Relaxed crystal structures

Th2Co2Sn (Immm), relaxed in r2SCAN:
{"group": "Immm", "cell": {"a": 4.218, "b": 5.904, "c": 8.818}, "sites": [["Th", "4i", 0, 0, 0.2981], ["Co", "4g", 0, 0.3135, 0], ["Sn", "2b", 0, 0.5, 0.5]]}

Th2Co2Sn (Cmmm), relaxed in r2SCAN:
{"group": "Cmmm", "cell": {"a": 4.129, "b": 13.941, "c": 3.861}, "sites": [["Th", "4j", 0, 0.3622, 0.5], ["Co", "4i", 0, 0.2033, 0], ["Sn", "2a", 0, 0, 0]]}

V4Mo2ZnSn (Pmmm), relaxed in r2SCAN:
{"group": "Pmmm", "cell": {"a": 4.916, "b": 4.898, "c": 4.985}, "sites": [["Sn", "1a", 0, 0, 0], ["Zn", "1h", 0.5, 0.5, 0.5], ["V", "2j", 0.2599, 0, 0.5], ["V", "2o", 0.5, 0.2568, 0], ["Mo", "2r", 0, 0.5, 0.2632]]}

Ta4Mo2ZnSn (Pmmm), relaxed in r2SCAN:
{"group": "Pmmm", "cell": {"a": 5.221, "b": 5.115, "c": 5.14}, "sites": [["Sn", "1a", 0, 0, 0], ["Zn", "1h", 0.5, 0.5, 0.5], ["Ta", "2j", 0.2525, 0, 0.5], ["Ta", "2o", 0.5, 0.2517, 0], ["Mo", "2r", 0, 0.5, 0.2677]]}

Nb4Mo2ZnSn (Pmmm), relaxed in r2SCAN:
{"group": "Pmmm", "cell": {"a": 5.195, "b": 5.091, "c": 5.199}, "sites": [["Sn", "1a", 0, 0, 0], ["Zn", "1h", 0.5, 0.5, 0.5], ["Nb", "2j", 0.249, 0, 0.5], ["Nb", "2o", 0.5, 0.2555, 0], ["Mo", "2r", 0, 0.5, 0.2695]]}

La2Ni2Sn (Cmmm), relaxed in r2SCAN:
{"group": "Cmmm", "cell": {"a": 4.153, "b": 14.248, "c": 3.873}, "sites": [["La", "4j", 0, 0.3638, 0.5], ["Ni", "4i", 0, 0.1982, 0], ["Sn", "2a", 0, 0, 0]]}

Sc2Ni2Sn (Immm), relaxed in r2SCAN:
{"group": "Immm", "cell": {"a": 4.228, "b": 5.332, "c": 7.591}, "sites": [["Sc", "4i", 0, 0, 0.2964], ["Ni", "4g", 0, 0.282, 0], ["Sn", "2b", 0, 0.5, 0.5]]}

YbThNi2Sn (Imm2), relaxed in r2SCAN:
{"group": "Imm2", "cell": {"a": 4.23, "b": 5.701, "c": 8.505}, "sites": [["Th", "2a", 0, 0, 0.298], ["Yb", "2a", 0, 0, 0.7], ["Ni", "4d", 0, 0.2909, 0.9927], ["Sn", "2b", 0, 0.5, 0.4939]]}

Lu2Ni2Sn (Immm), relaxed in r2SCAN:
{"group": "Immm", "cell": {"a": 4.22, "b": 5.495, "c": 8.045}, "sites": [["Lu", "4i", 0, 0, 0.2977], ["Ni", "4g", 0, 0.2859, 0], ["Sn", "2b", 0, 0.5, 0.5]]}
